Relaxed point defects in Hg2BeTe3 (Cmc21)

Each is one defect in a periodic cell, named by the atoms that it adds and removes. Nearby atoms may have rearranged, and its site needn't be the most stable one. Unless it was free, the lattice is the bulk crystal's, which may come from another functional.

Na in place of one Hg atom (Be8Hg15NaTe24, charge -1), relaxed in r2SCAN:
48
Lattice="0 7.6424 -7.234 0 7.6424 7.234 13.1957 0 0" pbc="T T T"
Te 6.588 8.665 -4.802
Te 8.58 5.245 -4.408
Te 4.606 5.267 -4.424
Te 1.964 9.081 -4.4
Te 11.227 9.059 -4.422
Be 6.598 6.482 -3.688
Hg 11.117 6.334 -3.638
Hg 2.099 6.406 -3.587
Hg 8.703 10.143 -3.64
Hg 4.437 10.162 -3.613
Be 0.017 10.265 -3.622
Te 13.148 2.904 -1.248
Te 6.611 6.648 -1.184
Te 13.157 10.403 -1.139
Te 4.689 2.394 -0.797
Te 8.66 2.366 -0.783
Te 1.997 6.197 -0.76
Te 11.19 6.243 -0.801
Te 4.621 10.016 -0.776
Te 8.559 10.071 -0.804
Te 1.959 13.789 -0.79
Te 11.236 13.846 -0.792
Be 6.654 1.208 -0.08
Na 2.079 1.318 -0.076
Be 13.163 5.009 -0.075
Be 6.61 8.816 -0.051
Be 0.018 12.575 -0.07
Hg 11.214 1.309 -0.035
Hg 4.538 5.071 -0.011
Hg 8.688 5.095 -0.018
Hg 2.1 8.923 0.034
Hg 11.038 8.935 -0.003
Hg 4.457 12.755 -0.03
Hg 8.7 12.798 -0.008
Te 13.191 4.8 2.436
Te 6.601 8.644 2.442
Te 0.023 12.48 2.425
Te 8.589 5.242 2.822
Te 4.621 5.252 2.823
Te 11.197 9.06 2.816
Te 1.981 9.066 2.861
Hg 11.118 6.33 3.612
Be 6.608 6.466 3.565
Hg 4.515 10.192 3.647
Hg 8.689 10.16 3.629
Be 13.162 10.321 3.551
Hg 2.08 6.313 3.658
Te 6.593 6.647 6.062

Na in place of one Hg atom (Be8Hg15NaTe24, charge +1), relaxed in r2SCAN:
48
Lattice="0 7.6424 -7.234 0 7.6424 7.234 13.1957 0 0" pbc="T T T"
Te 6.607 8.544 -4.828
Te 4.689 5.076 -4.393
Te 11.227 9.095 -4.389
Te 8.655 5.224 -4.34
Te 1.982 9.03 -4.242
Hg 2.277 6.329 -3.747
Be 6.615 6.402 -3.68
Hg 11.153 6.391 -3.573
Hg 4.519 10.001 -3.644
Hg 8.67 10.109 -3.645
Be 0.026 10.294 -3.606
Te 12.702 3.023 -1.343
Te 6.641 6.636 -1.194
Te 0.032 10.507 -1.134
Te 4.331 1.692 -0.886
Te 1.914 6.159 -0.885
Te 11.271 13.944 -0.851
Te 8.387 2.389 -0.794
Te 11.196 6.342 -0.752
Te 4.625 10.038 -0.8
Te 8.56 10.049 -0.828
Be 6.538 0.957 -0.1
Be 6.615 8.821 -0.054
Hg 2.121 8.892 -0.056
Be 13.116 5.028 -0.028
Hg 8.743 5.093 -0.03
Hg 11.045 9.007 -0.004
Hg 4.761 12.721 -0.021
Hg 10.939 1.352 0.055
Be 12.727 12.417 0.128
Hg 8.875 12.685 0.115
Na 1.579 1.95 0.242
Hg 4.425 5.647 0.153
Te 6.654 8.586 2.417
Te 0.013 12.505 2.446
Te 0.124 4.83 2.491
Te 8.65 5.174 2.772
Te 11.16 9.036 2.798
Te 1.887 9.091 2.753
Te 4.707 5.137 2.855
Hg 11.136 6.298 3.524
Be 6.7 6.403 3.52
Hg 4.455 9.969 3.528
Be 13.091 10.316 3.525
Hg 2.237 6.414 3.614
Hg 8.7 10.135 3.647
Te 6.882 6.501 6.01
Te 2.723 6.972 6.42

One interstitial H atom (Be8HHg16Te24, charge +1), loosely relaxed in r2SCAN:
49
Lattice="0 7.6424 -7.234 0 7.6424 7.234 13.1957 0 0" pbc="T T T"
Te 6.63 8.641 -4.819
Te 2.054 9.45 -4.552
Te 4.735 5.191 -4.49
Te 8.624 5.273 -4.416
Te 11.228 9.095 -4.439
H 2.155 7.854 -3.981
Be 6.647 6.485 -3.66
Be 13.154 10.351 -3.663
Hg 11.101 6.41 -3.592
Hg 8.71 10.165 -3.616
Hg 4.73 10.285 -3.589
Hg 2.221 5.655 -3.46
Te 13.178 2.831 -1.21
Te 6.632 6.65 -1.186
Te 13.179 10.475 -1.188
Te 4.654 2.424 -0.831
Te 8.602 2.41 -0.801
Te 2.011 6.233 -0.758
Te 11.228 6.223 -0.794
Te 4.638 10.039 -0.805
Te 8.602 10.056 -0.803
Te 2.009 13.86 -0.796
Te 11.229 13.862 -0.801
Hg 2.125 1.307 -0.216
Be 6.624 1.185 -0.08
Be 0.014 4.999 -0.068
Be 6.635 8.823 -0.072
Be 0.02 12.649 -0.076
Hg 4.541 12.783 -0.103
Hg 11.099 1.289 -0.027
Hg 4.557 5.138 -0.003
Hg 8.716 5.122 -0.011
Hg 11.089 8.934 -0.005
Hg 2.099 9.015 -0.048
Hg 8.713 12.769 -0.004
Te 13.175 4.87 2.429
Te 6.661 8.656 2.416
Te 13.147 12.463 2.419
Te 8.592 5.232 2.81
Te 4.634 5.319 2.812
Te 1.996 9.075 2.788
Te 11.208 9.068 2.808
Be 6.644 6.494 3.54
Be 13.186 10.275 3.529
Hg 2.081 6.359 3.599
Hg 11.052 6.371 3.62
Hg 4.542 10.089 3.578
Hg 8.715 10.204 3.616
Te 6.643 6.657 6.034

One interstitial H atom (Be8HHg16Te24, charge -1), loosely relaxed in r2SCAN:
49
Lattice="0 7.6424 -7.234 0 7.6424 7.234 13.1957 0 0" pbc="T T T"
Te 6.648 8.677 -4.826
Te 4.7 5.269 -4.47
Te 8.638 5.277 -4.459
Te 2.038 9.121 -4.445
Te 11.249 9.061 -4.408
Be 6.668 6.49 -3.705
Be 0.029 10.311 -3.685
Hg 11.182 6.297 -3.629
Hg 2.227 6.416 -3.649
Hg 4.55 10.19 -3.62
Hg 8.733 10.195 -3.612
Te 6.632 6.673 -1.206
Te 13.194 10.431 -1.191
Te 0.101 2.795 -1.146
Te 8.629 2.399 -0.851
Te 4.674 2.458 -0.821
Te 11.21 6.095 -0.798
Te 2.006 6.26 -0.809
Te 4.655 10.107 -0.795
Te 8.619 10.075 -0.794
Te 1.889 13.814 -0.762
Te 11.179 13.929 -0.85
Hg 2.234 1.181 -0.07
Be 6.641 1.209 -0.099
Hg 11.122 8.809 -0.145
Be 6.634 8.855 -0.093
Hg 4.408 12.905 -0.091
Hg 8.697 12.856 -0.078
Hg 11.153 1.352 0.008
Be 0.059 4.975 -0.043
Hg 8.637 5.087 0.021
Hg 4.508 5.178 -0.035
Hg 2.141 8.991 -0.015
Be 12.178 12.073 0.365
H 11.116 11.465 0.949
Te 0.102 4.853 2.449
Te 6.644 8.677 2.406
Te 0.126 12.497 2.513
Te 11.29 9.091 2.742
Te 4.672 5.271 2.784
Te 8.65 5.283 2.824
Te 2.026 9.095 2.814
Be 6.646 6.498 3.52
Hg 8.789 10.189 3.536
Hg 11.217 6.431 3.555
Hg 4.537 10.196 3.577
Be 0.051 10.328 3.603
Hg 2.215 6.402 3.735
Te 6.575 6.69 6.006

One interstitial H atom (Be16HHg32Te48, atomic moments summing to 0.6 μB), relaxed in r2SCAN:
97
Lattice="13.1957 -7.6424 0 -13.1957 -7.6424 0 0 -7.6424 -14.468" pbc="T T T"
Hg -4.507 -17.796 -14.462
Hg 4.527 -17.811 -14.461
Hg 2.077 -21.617 -14.391
Te -0.019 -18.062 -12.069
Te -6.605 -14.295 -12.034
Te 6.586 -14.292 -12.03
Te 0.01 -10.463 -12.038
Te -1.992 -13.856 -11.661
Te 1.981 -13.873 -11.653
Te 11.161 -13.888 -11.719
Te -4.61 -17.698 -11.638
Te 4.606 -17.7 -11.638
Te -11.244 -13.843 -11.561
Te -4.615 -10.051 -11.643
Te 4.604 -10.045 -11.643
Be -0.096 -20.256 -10.997
Hg -2.1 -16.566 -10.851
Hg 2.087 -16.586 -10.856
Be -6.597 -16.489 -10.91
Be 6.594 -16.485 -10.909
Hg -4.518 -12.775 -10.872
Hg 4.498 -12.765 -10.866
Hg 8.674 -12.779 -10.855
Be 0.001 -12.659 -10.916
Hg -2.082 -8.951 -10.876
Hg -8.674 -12.773 -10.833
Hg 2.079 -8.942 -10.829
Te 12.747 -12.244 -8.58
Te 0.006 -12.488 -8.427
Te -6.596 -8.659 -8.417
Te 6.616 -8.65 -8.417
Te 1.99 -16.723 -8.032
Te -2.029 -16.623 -8.023
Te -8.485 -12.874 -8.022
Te -4.591 -12.863 -8.039
Te 4.602 -12.937 -8.039
Te 8.549 -12.893 -8.028
Te 2.067 -9.222 -8.022
Te -1.957 -9.09 -8.047
H 1.058 -5.577 -8.009
Be -0.051 -17.828 -7.305
Be -6.539 -14.095 -7.287
Be 6.581 -14.119 -7.292
Be 0.032 -10.312 -7.293
Hg 2.073 -14.004 -7.236
Hg -2.102 -13.922 -7.21
Hg -8.677 -10.169 -7.215
Hg 4.616 -10.249 -7.21
Hg 8.688 -10.18 -7.235
Hg -4.502 -10.147 -7.237
Hg -2.18 -6.425 -7.187
Hg 2.325 -6.556 -7.124
Te 0.009 -10.477 -4.798
Te -6.597 -6.65 -4.795
Te 6.62 -6.653 -4.794
Te 0.013 -2.83 -4.822
Te -1.971 -13.875 -4.387
Te 1.995 -13.877 -4.409
Te -8.586 -10.051 -4.396
Te -4.604 -10.051 -4.412
Te 4.628 -10.067 -4.395
Te 8.597 -10.056 -4.408
Te -1.978 -6.233 -4.396
Te 2.033 -6.248 -4.319
Be 0.015 -12.664 -3.662
Be -6.593 -8.841 -3.673
Be 6.613 -8.846 -3.666
Be 0.026 -5.022 -3.687
Hg -4.496 -12.773 -3.624
Hg 4.513 -12.785 -3.597
Hg -2.081 -8.963 -3.624
Hg 2.093 -8.983 -3.6
Hg 11.128 -8.965 -3.633
Hg -11.116 -8.947 -3.609
Hg -4.516 -5.13 -3.616
Hg 4.554 -5.123 -3.587
Te 0.018 -12.46 -1.174
Te -6.594 -8.642 -1.181
Te 6.599 -8.639 -1.176
Te 0.005 -4.81 -1.191
Te -4.622 -12.868 -0.8
Te 4.599 -12.891 -0.772
Te 2.002 -9.065 -0.779
Te 11.209 -9.071 -0.808
Te -11.206 -9.04 -0.779
Te -1.99 -9.047 -0.804
Te -4.614 -5.234 -0.789
Te 4.616 -5.232 -0.768
Hg -2.101 -13.983 -0.08
Be -0.004 -10.252 -0.076
Be -6.601 -6.45 -0.056
Be 0.004 -2.621 -0.058
Hg 8.683 -10.156 0
Hg -8.683 -10.15 0.001
Be 6.598 -6.448 -0.048
Hg -2.083 -6.324 -0.015
Hg 2.082 -6.339 -0.018

Sb in place of one Te atom (Be8Hg16SbTe23, charge +1), loosely relaxed in r2SCAN:
48
Lattice="0 7.6424 -7.234 0 7.6424 7.234 13.1957 0 0" pbc="T T T"
Te 6.495 8.663 -4.793
Te 4.698 5.204 -4.498
Sb 1.769 9.567 -4.521
Te 8.589 5.28 -4.381
Te 11.057 9.051 -4.42
Be 6.604 6.504 -3.654
Hg 4.304 10.159 -3.722
Hg 8.555 10.122 -3.581
Hg 2.217 5.805 -3.489
Hg 11.078 6.37 -3.541
Be 12.88 10.222 -3.458
Te 0.044 2.776 -1.264
Te 6.609 6.651 -1.173
Te 13.131 10.448 -1.073
Te 4.664 10.05 -0.873
Te 4.59 2.375 -0.808
Te 8.578 2.403 -0.777
Te 2.039 6.263 -0.787
Te 8.577 10.051 -0.776
Te 2.004 13.86 -0.825
Te 11.285 6.152 -0.725
Te 11.219 13.883 -0.687
Be 6.587 1.187 -0.056
Be 0.118 4.9 -0.114
Hg 8.709 5.135 -0.059
Hg 2.181 9.051 -0.061
Be 0.039 12.652 -0.062
Hg 4.518 12.756 -0.116
Hg 11.123 1.385 -0.038
Hg 4.552 5.082 0.006
Be 6.608 8.822 -0.049
Hg 11.032 8.859 -0.02
Hg 8.669 12.76 0.039
Hg 2.065 1.224 0.107
Te 0.418 4.498 2.375
Te 6.621 8.663 2.437
Te 13.166 12.493 2.438
Te 8.603 5.203 2.793
Te 4.727 5.271 2.82
Te 1.98 9.065 2.763
Te 11.196 9.122 2.789
Be 0.004 10.278 3.519
Hg 2.252 6.397 3.599
Be 6.676 6.499 3.556
Hg 4.508 10.118 3.628
Hg 8.643 10.21 3.642
Hg 10.718 6.626 3.862
Te 6.64 6.657 6.05

Sb in place of one Te atom (Be16Hg32SbTe47, charge -1), relaxed in r2SCAN:
96
Lattice="13.1957 -7.6424 0 -13.1957 -7.6424 0 0 -7.6424 -14.468" pbc="T T T"
Hg -4.531 -17.796 -14.453
Hg 8.677 -17.791 -14.455
Hg -2.095 -13.973 -14.46
Hg 2.085 -13.983 -14.459
Hg -8.723 -17.782 -14.437
Hg 4.51 -17.837 -14.431
Hg 2.055 -21.618 -14.28
Te -0.021 -18.076 -12.027
Te -6.618 -14.265 -12.025
Te 6.577 -14.274 -12.032
Te 0.027 -10.477 -12.027
Te -4.617 -17.686 -11.624
Te 4.64 -17.714 -11.612
Te 1.984 -13.871 -11.63
Te 11.17 -13.865 -11.641
Sb -11.329 -13.794 -11.592
Te -2.004 -13.842 -11.633
Te -4.61 -10.037 -11.625
Te 4.582 -10.034 -11.614
Be -0.093 -20.243 -10.86
Hg -2.099 -16.556 -10.86
Hg 2.124 -16.607 -10.867
Be -6.611 -16.468 -10.921
Be 6.595 -16.461 -10.907
Hg -8.879 -12.858 -10.922
Hg -4.546 -12.765 -10.855
Hg 8.663 -12.769 -10.855
Be -0.003 -12.652 -10.904
Hg 4.501 -12.742 -10.851
Hg -2.058 -8.96 -10.868
Hg 2.06 -8.759 -10.907
Te -0.002 -12.459 -8.406
Te -6.608 -8.637 -8.408
Te 6.586 -8.637 -8.413
Te -0.003 -4.817 -8.374
Te -1.996 -16.699 -8.026
Te 1.979 -16.698 -8.025
Te -8.565 -12.875 -8.048
Te -4.617 -12.873 -8.02
Te 4.605 -12.877 -8.021
Te 8.575 -12.873 -8.02
Te 1.976 -9.077 -8.041
Te -1.99 -9.05 -8.027
Be -0.011 -17.907 -7.273
Be -6.607 -14.085 -7.277
Be 6.589 -14.089 -7.284
Be -0.003 -10.263 -7.276
Hg 2.134 -6.362 -7.251
Hg -2.095 -13.978 -7.24
Hg 2.085 -13.983 -7.222
Hg -8.699 -10.179 -7.237
Hg -4.513 -10.15 -7.237
Hg 4.484 -10.15 -7.237
Hg 8.671 -10.151 -7.235
Hg -2.098 -6.331 -7.224
Te -0.004 -10.456 -4.786
Te -6.607 -6.641 -4.791
Te 6.59 -6.641 -4.782
Te -0.004 -2.812 -4.783
Te -1.998 -13.87 -4.411
Te 1.983 -13.867 -4.399
Te -8.596 -10.042 -4.408
Te -4.62 -10.046 -4.404
Te 4.605 -10.049 -4.406
Te 8.579 -10.044 -4.4
Te -1.998 -6.227 -4.396
Te 1.98 -6.225 -4.408
Be -0.013 -12.65 -3.672
Be -6.607 -8.834 -3.664
Be 6.59 -8.835 -3.661
Be -0.004 -5.012 -3.667
Hg -4.516 -12.766 -3.605
Hg 4.51 -12.762 -3.593
Hg -11.111 -8.945 -3.596
Hg -2.095 -8.949 -3.604
Hg 2.091 -8.94 -3.602
Hg 11.104 -8.943 -3.594
Hg -4.522 -5.122 -3.608
Hg 4.496 -5.116 -3.61
Te 0.02 -12.457 -1.202
Te -6.616 -8.64 -1.172
Te 6.58 -8.643 -1.17
Te -0.004 -4.82 -1.175
Te -4.614 -12.876 -0.778
Te 4.586 -12.901 -0.788
Te -2.002 -9.052 -0.78
Te 1.988 -9.063 -0.776
Te 11.207 -9.05 -0.774
Te -11.222 -9.032 -0.795
Te -4.616 -5.229 -0.779
Te 4.603 -5.222 -0.784
Be -0.014 -10.277 -0.064
Be 6.586 -6.446 -0.056
Hg -2.057 -13.949 -0.01
Be -6.609 -6.44 -0.047
Be 0.006 -2.629 -0.047

Sb in place of one Te atom (Be16Hg32SbTe47, atomic moments summing to 0.7 μB), relaxed in r2SCAN:
96
Lattice="13.1957 -7.6424 0 -13.1957 -7.6424 0 0 -7.6424 -14.468" pbc="T T T"
Hg 4.504 -17.842 -14.454
Hg -8.733 -17.783 -14.448
Hg 2.056 -21.609 -14.294
Te -0.015 -18.084 -12.021
Te -6.646 -14.279 -12.015
Te 6.59 -14.285 -12.023
Te 0.026 -10.475 -12.019
Te -4.622 -17.697 -11.639
Te 4.634 -17.714 -11.63
Te -2.012 -13.859 -11.643
Te 1.974 -13.881 -11.636
Te 11.222 -13.877 -11.65
Sb -11.307 -13.817 -11.604
Te -4.611 -10.049 -11.635
Te 4.577 -10.048 -11.625
Hg 2.125 -16.607 -10.856
Be -6.625 -16.472 -10.901
Be 6.603 -16.465 -10.889
Hg -8.86 -12.817 -10.886
Hg 8.683 -12.774 -10.851
Be -0.013 -12.647 -10.895
Hg -2.065 -8.965 -10.863
Hg 2.063 -8.777 -10.903
Be -0.085 -20.206 -10.821
Hg -2.11 -16.565 -10.842
Hg -4.557 -12.768 -10.846
Hg 4.495 -12.755 -10.844
Te -0.006 -12.463 -8.407
Te -6.608 -8.648 -8.406
Te 6.581 -8.65 -8.41
Te -0.003 -4.818 -8.367
Te -1.996 -16.703 -8.021
Te 1.98 -16.698 -8.025
Te -8.579 -12.878 -8.047
Te -4.625 -12.875 -8.022
Te 4.607 -12.879 -8.021
Te 8.582 -12.877 -8.026
Te -1.987 -9.052 -8.03
Te 1.977 -9.081 -8.049
Be -0.004 -17.91 -7.266
Be -6.609 -14.103 -7.28
Be 6.591 -14.099 -7.286
Be -0.001 -10.27 -7.276
Hg -2.096 -13.979 -7.232
Hg 2.083 -13.981 -7.218
Hg -8.705 -10.177 -7.233
Hg -4.51 -10.156 -7.231
Hg 4.482 -10.156 -7.227
Hg 8.673 -10.157 -7.224
Hg 2.124 -6.382 -7.24
Hg -2.097 -6.347 -7.212
Te -0.003 -10.458 -4.789
Te -6.608 -6.645 -4.794
Te 6.588 -6.646 -4.788
Te -0.004 -2.816 -4.783
Te -1.998 -13.875 -4.405
Te 1.981 -13.871 -4.395
Te -8.595 -10.05 -4.407
Te -4.619 -10.051 -4.401
Te 4.605 -10.054 -4.402
Te 8.58 -10.048 -4.396
Te -1.998 -6.233 -4.391
Te 1.978 -6.229 -4.406
Be -0.013 -12.651 -3.676
Be -6.607 -8.838 -3.668
Be 6.589 -8.839 -3.664
Be -0.005 -5.014 -3.669
Hg -4.519 -12.772 -3.612
Hg 4.508 -12.768 -3.6
Hg -2.093 -8.957 -3.608
Hg -11.113 -8.949 -3.603
Hg 2.089 -8.946 -3.606
Hg 11.105 -8.947 -3.592
Hg -4.527 -5.126 -3.61
Hg 4.497 -5.124 -3.611
Te 0.02 -12.467 -1.199
Te 6.582 -8.653 -1.168
Te -6.618 -8.65 -1.17
Te -0.004 -4.826 -1.174
Te -4.614 -12.887 -0.778
Te 4.583 -12.91 -0.787
Te -1.995 -9.061 -0.778
Te 1.985 -9.07 -0.776
Te 11.215 -9.055 -0.768
Te -11.226 -9.029 -0.791
Te -4.631 -5.234 -0.775
Te 4.608 -5.228 -0.779
Be -0.009 -10.291 -0.059
Hg -2.066 -13.955 -0.022
Hg -4.524 -10.16 -0.005
Hg 8.686 -10.151 0
Be -6.618 -6.459 -0.041
Be 6.588 -6.461 -0.05
Hg -2.102 -6.333 -0.009
Hg 2.089 -6.345 0
Be 0.01 -2.64 -0.04

One interstitial Cu atom (Be8CuHg16Te24), relaxed in r2SCAN+rVV10 with the lattice free:
49
Lattice="-0.0236 7.6654 -7.2018 0.0145 0.0025 14.4062 13.1749 -15.359 14.4168" pbc="T T T"
Te 0.071 2.841 -1.174
Hg 2.104 1.24 0.008
Be -0.001 4.982 -0.047
Te 0.021 4.812 2.419
Te 4.611 -2.438 2.815
Te 8.561 -2.403 2.831
Te 1.975 1.401 2.831
Hg 2.112 -1.319 3.57
Be 6.573 -1.208 3.556
Te 6.566 -1.019 6.025
Te 0.004 2.877 6.005
Te 4.611 -5.279 6.407
Te 8.49 -5.232 6.407
Te 1.994 -1.489 6.393
Hg 11.012 -6.386 6.841
Be 6.565 -6.497 7.155
Hg 4.496 -2.573 7.196
Hg 8.641 -2.523 7.206
Hg 2.089 1.209 7.165
Be -0.002 5.02 7.169
Te 6.558 -6.692 9.638
Te 0.018 4.809 9.63
Te 11.193 -6.304 9.887
Te 4.607 -2.423 10.013
Te 8.56 -2.413 10.023
Te 1.974 1.406 10.002
Hg 8.592 -5.139 10.739
Be 6.575 -1.198 10.746
Hg 11.12 -8.989 10.778
Hg 4.478 -5.131 10.807
Hg 2.112 -1.298 10.799
Be 0.036 2.65 10.768
Cu 10.794 -5.52 12.306
Te 6.554 -0.996 13.224
Te 11.204 -9.195 13.604
Te 4.618 -5.272 13.619
Te 2 -1.461 13.616
Te 8.574 -5.22 13.668
Be 6.581 -6.517 14.32
Hg 4.501 -2.563 14.404
Hg 8.608 -2.481 14.425
Hg 11.125 -6.576 14.678
Te 6.578 -6.695 16.806
Te 11.16 -6.284 17.404
Be 13.16 -12.731 17.937
Hg 11.122 -9.078 18.029
Hg 4.495 -5.161 17.988
Hg 8.584 -5.112 17.977
Te 11.189 -9.164 20.85

One interstitial F atom (Be12FHg24Te36), relaxed in r2SCAN+rVV10 with the lattice free:
73
Lattice="-13.0914 0.0083 -0.0225 -0.0246 -0.0193 -14.4103 -19.593 -11.3603 21.5663" pbc="T T T"
Hg -10.994 -1.2 -10.953
Be -6.558 -1.214 -10.875
Hg -15.195 -1.415 -10.797
Te -6.529 -1.02 -8.405
Te -11.117 -1.479 -8.101
Te -15.046 -1.364 -8.003
Be -13.1 -2.643 -7.306
Hg -8.619 -2.55 -7.285
Hg -4.427 -2.513 -7.233
Te -13.101 -2.831 -4.827
Te -8.554 -2.271 -4.474
Te -4.599 -2.443 -4.417
Hg -8.652 -4.949 -3.751
Be -13.106 -5.002 -3.697
Hg -15.203 -1.347 -3.659
Be -6.535 -1.171 -3.68
Hg -17.574 -5.164 -3.641
Hg -11.088 -1.282 -3.607
Te -13.07 -4.81 -1.222
Te -6.534 -1.006 -1.21
Te -21.538 -5.162 -0.901
Te -17.649 -5.207 -0.822
Te -15.034 -1.406 -0.844
Te -11.094 -1.437 -0.811
Hg -24 -6.323 -0.195
Be -19.617 -6.437 -0.053
Hg -15.155 -6.318 -0.065
Be -13.079 -2.644 -0.08
Hg -8.586 -2.541 0.001
Hg -4.433 -2.498 -0.049
Te -19.651 -6.587 2.41
Te -13.058 -2.813 2.393
Te -11.122 -6.196 2.686
Te -15.055 -6.195 2.754
Te -8.504 -2.411 2.805
Te -4.575 -2.422 2.773
Hg -28.233 -8.901 3.506
Hg -24.067 -8.851 3.541
Be -19.63 -8.764 3.514
Be -13.072 -4.992 3.496
Hg -21.768 -5.111 3.558
Hg -17.553 -5.117 3.57
Te -19.533 -8.599 5.982
Te -13.092 -4.797 5.973
Te -28.115 -8.993 6.319
Te -24.187 -8.976 6.349
Te -21.606 -5.233 6.359
Te -17.647 -5.198 6.38
Be -26.153 -10.222 7.061
Hg -21.666 -10.053 7.061
Be -19.622 -6.426 7.112
Hg -30.542 -10.139 7.234
Hg -15.158 -6.303 7.187
Hg -11.039 -6.274 7.218
Te -26.227 -10.431 9.524
Te -19.656 -6.57 9.576
Te -21.592 -10.106 9.881
Te -17.8 -9.906 9.987
Te -15.046 -6.232 9.992
Te -11.112 -6.212 10.002
Hg -24.094 -9.005 10.634
Hg -28.369 -8.992 10.674
Be -20.705 -8.209 11.175
F -21.864 -7.583 11.771
Te -19.448 -8.599 13.291
Te -28.064 -8.991 13.507
Te -24.156 -9.019 13.49
Be -26.105 -10.204 14.292
Hg -30.46 -10.207 14.358
Hg -21.629 -9.956 14.374
Te -26.105 -10.362 16.764
Te -21.567 -9.984 17.194
Te -17.628 -9.957 17.171

One interstitial N atom (Be12Hg24NTe36), relaxed in r2SCAN+rVV10 with the lattice free:
73
Lattice="-13.1111 0 0 0 0.1527 -14.4886 19.6667 -11.1334 -21.6112" pbc="T T T"
Te 13.113 -10.039 -33.641
Te 4.662 -9.535 -33.263
Te 8.452 -9.535 -33.263
Te 6.557 -9.367 -30.066
Te 11.161 -8.702 -29.708
Te 15.064 -8.702 -29.708
Be 13.113 -9.912 -28.885
Hg 4.279 -9.677 -28.503
Hg 8.835 -9.677 -28.503
Te 6.557 -6.468 -26.592
Te 13.113 -10.067 -26.408
Te -1.989 -5.849 -26.11
Te 1.993 -5.849 -26.11
Te 4.547 -9.702 -25.779
Te 8.567 -9.702 -25.779
Hg 11.097 -8.495 -25.2
Hg 15.128 -8.495 -25.2
Be 6.557 -8.435 -25.19
Te 0.002 -4.568 -22.875
Te 6.557 -8.35 -22.732
Te 4.563 -5.005 -22.577
Te 8.551 -5.005 -22.577
Te 11.158 -8.765 -22.394
Te 15.067 -8.765 -22.394
Be 6.557 -6.119 -21.773
Hg -2.074 -6.039 -21.659
Hg 2.077 -6.039 -21.659
Be 13.113 -9.988 -21.628
Hg 4.449 -9.842 -21.566
Hg 8.665 -9.842 -21.566
Te 6.557 -6.128 -19.359
Te 0.002 -2.604 -19.255
Te -1.962 -5.985 -18.848
Te 1.965 -5.985 -18.848
Hg 10.964 -8.713 -18.083
Hg 15.261 -8.713 -18.083
Hg -4.406 -4.788 -18.066
Be 0.002 -4.769 -18.11
Hg 4.409 -4.788 -18.066
Be 6.557 -8.097 -17.992
N 6.557 -7.716 -16.457
Te -6.554 -0.86 -15.653
Be 6.557 -6.447 -15.563
Te 0.002 -4.615 -15.618
Te 4.559 -5.086 -15.285
Te 8.555 -5.086 -15.285
Te -1.988 -1.283 -15.206
Te 1.991 -1.283 -15.206
Hg -2.036 -6.157 -14.431
Hg 2.039 -6.157 -14.431
Be 0.002 -2.466 -14.442
Hg -8.597 -2.381 -14.424
Hg -4.511 -2.381 -14.424
Te 0.002 -2.621 -11.964
Te -8.549 -2.275 -11.616
Te -4.559 -2.275 -11.616
Hg 4.624 -5.027 -10.922
Hg 8.49 -5.027 -10.922
Be 0.002 -4.814 -10.877
Be -6.554 -1.087 -10.903
Hg -2.081 -1.092 -10.75
Hg 2.084 -1.092 -10.75
Te -6.554 -0.941 -8.411
Te -1.999 -1.333 -7.944
Te 2.002 -1.333 -7.944
Be 0.002 -2.556 -7.274
Hg -8.623 -2.494 -7.262
Hg -4.485 -2.494 -7.262
Te -8.529 -2.277 -4.439
Te -4.579 -2.277 -4.439
Be -6.554 -1.103 -3.649
Hg -2.079 -1.327 -3.522
Hg 2.082 -1.327 -3.522

One interstitial C atom (Be12CHg24Te36), relaxed in r2SCAN+rVV10 with the lattice free:
73
Lattice="-13.1122 -0.0489 0.0511 0.0564 0.0244 -14.5109 19.541 -11.2858 21.7096" pbc="T T T"
Be -6.527 -1.145 -10.94
Hg -11.293 -0.839 -10.892
Hg -2.268 -1.508 -10.825
Te -6.445 -0.977 -8.452
Te 2.008 -1.364 -8.168
Te -2.003 -1.458 -8.031
Be 0.039 -2.57 -7.343
Hg -8.535 -2.445 -7.279
Hg -4.471 -2.469 -7.023
Te 0.024 -2.728 -4.856
Te -8.529 -2.286 -4.459
Te -4.729 -2.766 -4.289
Be -6.467 -1.173 -3.758
Be 0.069 -4.908 -3.724
Hg 4.918 -4.895 -3.689
Hg -2.316 -1.554 -3.715
Hg 2.034 -1.198 -3.651
Te 0.01 -4.735 -1.215
Te -6.529 -0.959 -1.243
Te 4.666 -5.126 -0.876
Te -1.891 -1.329 -0.87
Te 2.026 -1.458 -0.838
Te 8.562 -5.088 -0.664
Hg 2.132 -6.187 -0.067
Hg -2.007 -6.305 -0.005
Be -0.002 -2.588 -0.048
Hg -4.363 -2.249 -0.026
Be 6.575 -6.338 0.05
Hg -8.501 -2.502 0.065
Te -0.034 -2.708 2.439
Te 6.397 -6.498 2.479
Te -1.926 -6.108 2.802
Te 1.983 -6.104 2.761
Te -4.74 -2.535 2.756
Te -8.699 -2.125 2.839
Be 6.471 -8.74 3.462
Hg 4.359 -4.77 3.527
Hg 11.188 -8.751 3.564
Hg 8.627 -5.213 3.583
Be 0.045 -4.886 3.568
Hg 2.143 -8.772 3.664
Te 6.484 -8.522 5.904
Te 0.016 -4.766 6.054
Te 4.551 -5.096 6.324
Te 11.164 -8.866 6.376
Te 15.093 -8.838 6.43
Te 8.592 -5.106 6.364
Hg 8.624 -10.033 6.865
Be 6.603 -6.28 6.896
Be 13.121 -10.083 7.13
Hg 4.475 -9.955 7.341
Hg -2.044 -6.243 7.332
Hg 2.093 -6.187 7.35
Te 5.933 -6.876 9.122
Te 13.213 -10.282 9.61
Te 8.665 -9.501 9.716
Te -2.072 -5.962 10.113
Te 2.079 -6.013 10.133
Te 4.54 -10.129 10.185
C 7.335 -7.944 10.413
Hg 11.331 -8.584 10.724
Hg 2.17 -8.712 10.805
Be 6.237 -8.844 11.342
Hg 8.36 -6.422 11.509
Te 11.026 -8.936 13.557
Te 14.971 -8.858 13.588
Te 6.337 -8.652 13.686
Be 13.015 -10.081 14.356
Hg 8.625 -10.097 14.572
Hg 17.25 -10.107 14.609
Te 13.138 -10.279 16.846
Te 8.525 -9.823 17.345
Te 4.461 -10.095 17.413
